Relaxed crystal structures

LaMnC (P4/nmm), relaxed in r2SCAN+rVV10:
{"group": "P4/nmm", "origin": 2, "cell": {"a": 3.42, "c": 8.937}, "sites": [["La", "2c", 0.25, 0.25, 0.2902], ["Mn", "2a", 0.75, 0.25, 0], ["C", "2c", 0.25, 0.25, 0.8752]]}

ScMnGe (P-62m), relaxed in r2SCAN+rVV10:
{"group": "P-62m", "cell": {"a": 6.703, "c": 3.95}, "sites": [["Sc", "3f", 0.4184, 0, 0], ["Mn", "3g", 0.7583, 0, 0.5], ["Ge", "1a", 0, 0, 0], ["Ge", "2d", "1/3", "2/3", 0.5]]}

ThMnAl (Imma), relaxed in r2SCAN+rVV10:
{"group": "Imma", "cell": {"a": 5.589, "b": 5.665, "c": 7.834}, "sites": [["Th", "4e", 0, 0.25, 0.618], ["Mn", "4c", 0.25, 0.25, 0.25], ["Al", "4a", 0, 0, 0]]}

LuMnSi (Pnma), relaxed in r2SCAN+rVV10:
{"group": "Pnma", "cell": {"a": 6.783, "b": 4.009, "c": 7.837}, "sites": [["Lu", "4c", 0.0222, 0.25, 0.1826], ["Mn", "4c", 0.1444, 0.25, 0.5636], ["Si", "4c", 0.2743, 0.25, 0.8819]]}

GdMnSi (P4/nmm), relaxed in r2SCAN+rVV10:
{"group": "P4/nmm", "origin": 2, "cell": {"a": 4.022, "c": 7.251}, "sites": [["Gd", "2c", 0.25, 0.25, 0.3429], ["Mn", "2a", 0.75, 0.25, 0], ["Si", "2c", 0.25, 0.25, 0.7863]]}

ZrMnAl (Amm2), relaxed in r2SCAN+rVV10:
{"group": "Amm2", "cell": {"a": 8.538, "b": 5.326, "c": 9.039}, "sites": [["Zr", "4c", 0.1823, 0, 0], ["Zr", "4c", 0.3151, 0, 0.331], ["Mn", "2a", 0, 0, 0.4958], ["Mn", "2b", 0.5, 0, 0.831], ["Mn", "4d", 0, 0.2425, 0.2548], ["Al", "4c", 0.2439, 0, 0.6666], ["Al", "4e", 0.5, 0.2431, 0.0757]]}

SmMnSi (P4/nmm), relaxed in r2SCAN+rVV10:
{"group": "P4/nmm", "origin": 2, "cell": {"a": 4.087, "c": 7.217}, "sites": [["Sm", "2c", 0.25, 0.25, 0.3415], ["Mn", "2a", 0.75, 0.25, 0], ["Si", "2c", 0.25, 0.25, 0.7856]]}

LaY3Mn4Si4 (P4mm), relaxed in r2SCAN+rVV10:
{"group": "P4mm", "cell": {"a": 4.045, "c": 14.575}, "sites": [["La", "1a", 0, 0, 0], ["Y", "1a", 0, 0, 0.4979], ["Y", "1b", 0.5, 0.5, 0.1604], ["Y", "1b", 0.5, 0.5, 0.6486], ["Mn", "2c", 0.5, 0, 0.3298], ["Mn", "2c", 0.5, 0, 0.8166], ["Si", "1a", 0, 0, 0.2229], ["Si", "1a", 0, 0, 0.7088], ["Si", "1b", 0.5, 0.5, 0.4374], ["Si", "1b", 0.5, 0.5, 0.9215]]}

YMnGe (Pnma), relaxed in r2SCAN+rVV10:
{"group": "Pnma", "cell": {"a": 7.077, "b": 4.122, "c": 8.143}, "sites": [["Y", "4c", 0.0235, 0.25, 0.1752], ["Mn", "4c", 0.1389, 0.25, 0.5583], ["Ge", "4c", 0.2742, 0.25, 0.8794]]}

LuSc3Mn4Si4 (Pm), relaxed in r2SCAN+rVV10:
{"group": "Pm", "cell": {"a": 6.658, "b": 3.919, "c": 7.705, "beta": 91.41}, "sites": [["Lu", "1a", 0, 0, 0], ["Sc", "1a", 0.5, 0, 0.1423], ["Sc", "1b", 0.0563, 0.5, 0.6368], ["Sc", "1b", 0.5536, 0.5, 0.4991], ["Mn", "1a", 0.3908, 0, 0.7604], ["Mn", "1a", 0.8872, 0, 0.3842], ["Mn", "1b", 0.1701, 0.5, 0.2587], ["Mn", "1b", 0.6693, 0.5, 0.8765], ["Si", "1a", 0.2609, 0, 0.442], ["Si", "1a", 0.7585, 0, 0.6886], ["Si", "1b", 0.3017, 0.5, 0.9442], ["Si", "1b", 0.7916, 0.5, 0.2027]]}

ScMnSi (P-62m), relaxed in r2SCAN+rVV10:
{"group": "P-62m", "cell": {"a": 6.575, "c": 3.925}, "sites": [["Sc", "3f", 0.4219, 0, 0], ["Mn", "3g", 0.7608, 0, 0.5], ["Si", "1a", 0, 0, 0], ["Si", "2d", "1/3", "2/3", 0.5]]}
